Relaxed point defects in BaGeGa2S6 (P3)

Each is one defect in a periodic cell, named by the atoms that it adds and removes. Nearby atoms may have rearranged, and its site needn't be the most stable one. Unless it was free, the lattice is the bulk crystal's, which may come from another functional.

One S vacancy (Ba9Ga18Ge9S53), relaxed in r2SCAN:
89
Lattice="9.6955 0 -8.7286 -4.8477 8.3965 -8.7286 9.6955 16.7931 -8.7286" pbc="T T T"
S 11.928 21.944 -23.168
S 12.457 19.977 -20.483
S 11.905 16.25 -20.307
S 8.272 15.235 -20.213
S 9.072 18.853 -20.226
Ba 9.669 22.34 -20.199
Ga 13.219 18.049 -19.594
Ga 16.509 19.205 -19.61
S 5.579 12.017 -17.578
S 15.871 15.588 -17.555
S 6.238 15.653 -17.573
Ba 9.659 16.804 -17.606
S 7.57 22.772 -17.557
S 12.427 14.214 -17.459
S 9.065 13.382 -17.376
S 12.911 17.857 -17.359
S 10.464 20.456 -17.449
S 7.073 19.068 -17.333
Ga 6.903 13.661 -16.784
Ga 4.151 15.955 -16.788
Ga 13.782 15.857 -16.744
Ga 8.37 20.826 -16.737
S 5.555 6.47 -14.678
S 2.813 8.74 -14.68
S 6.154 9.994 -14.703
S 10.366 14.855 -14.661
S 11.028 18.369 -14.665
S 7.669 17.179 -14.647
S 8.953 7.801 -14.518
Ba 9.605 11.276 -14.536
S 3.355 12.293 -14.47
S 7.04 13.596 -14.457
S 4.16 16.133 -14.474
Ba 4.88 19.595 -14.459
S 12.893 11.833 -14.427
S 13.779 16.055 -14.43
S 8.233 20.707 -14.411
Ge 3.521 6.809 -13.754
Ge 6.887 8.062 -13.807
Ge 4.128 10.34 -13.788
Ge 2.092 16.396 -13.775
Ge 11.714 16.417 -13.758
Ge 13.744 9.9 -13.653
Ge 8.343 15.229 -13.742
Ge 9.009 18.751 -13.739
S 0.634 9.213 -11.867
S 10.442 9.215 -11.856
S 6.212 4.396 -11.766
S 7.653 11.614 -11.801
S 1.443 12.748 -11.755
S 11.117 12.786 -11.777
S 5.533 17.593 -11.782
S 3.344 6.767 -11.564
S 7.069 7.903 -11.62
S 4.201 10.484 -11.601
S 8.177 15.162 -11.554
S 11.825 16.334 -11.57
S 9.047 18.925 -11.551
Ba 9.803 5.63 -11.52
Ba 4.806 13.929 -11.419
Ga -1.362 9.741 -10.949
Ga 8.427 9.688 -10.936
Ga 1.971 10.727 -10.884
Ga 11.707 10.804 -10.858
Ga -0.604 13.132 -10.905
Ga 9.081 13.106 -10.877
Ga 4.177 4.683 -10.848
Ba 5.031 8.358 -9.031
S 1.317 7.294 -8.947
Ba 9.68 16.785 -8.897
S 7.601 5.987 -8.846
S 5.597 11.925 -8.784
S -1.642 9.594 -8.708
S 8.148 9.555 -8.69
S 2.284 10.46 -8.663
S 7.067 2.247 -8.64
S 4.19 5.049 -8.603
S 9.063 13.407 -8.636
Ga 8.361 4.008 -8.066
Ga -0.75 7.603 -8.113
Ga 2.033 5.401 -7.998
Ga 3.517 12.223 -7.987
Ga 6.896 13.615 -8.035
S 5.499 6.512 -5.908
S 6.093 9.895 -5.899
Ba 4.863 2.88 -5.781
S 2.144 5.694 -5.675
Ge 3.583 7.246 -4.938
S 2.793 3.294 -3.148
